Relaxed structures: R-3m Sb(0001) on Fm-3m Al(111)

3 cells of Sb(0001) on 7 of Al(111), with [1-100] along [2-31]; the film is strained by −0.8% and −0.8% in the plane and +1.0% along its normal. The learned potential PET-MAD placed the film on the substrate, for up to three pairs of terminations. DFT then relaxed up to 6 Å on each side of the interface, with the rest of the substrate held and the rest of the film rigid, and the same atoms of each slab alone.

The strained slab of R-3m Sb(0001) alone (Sb24), relaxed in r2SCAN+rVV10:
24
Lattice="-1.4063 7.3076 0 -5.6254 -4.8717 0 0 0 26.88" pbc="T T F"
Sb -5.634 -3.237 6.925
Sb -4.228 0.825 6.924
Sb -2.82 4.884 6.925
Sb -6.102 -0.8 8.454
Sb -1.884 0.012 8.454
Sb -4.696 3.261 8.454
Sb -3.762 -1.613 10.785
Sb -6.575 1.635 10.785
Sb -2.356 2.447 10.784
Sb -5.637 -3.236 12.302
Sb -4.231 0.823 12.302
Sb -2.824 4.883 12.302
Sb -6.106 -0.801 14.587
Sb -1.887 0.012 14.587
Sb -4.699 3.259 14.587
Sb -3.756 -1.609 16.093
Sb -6.569 1.639 16.093
Sb -2.35 2.451 16.093
Sb -5.634 -3.232 18.434
Sb -4.228 0.827 18.434
Sb -2.821 4.887 18.434
Sb -6.104 -0.796 19.953
Sb -1.885 0.016 19.953
Sb -4.698 3.264 19.953
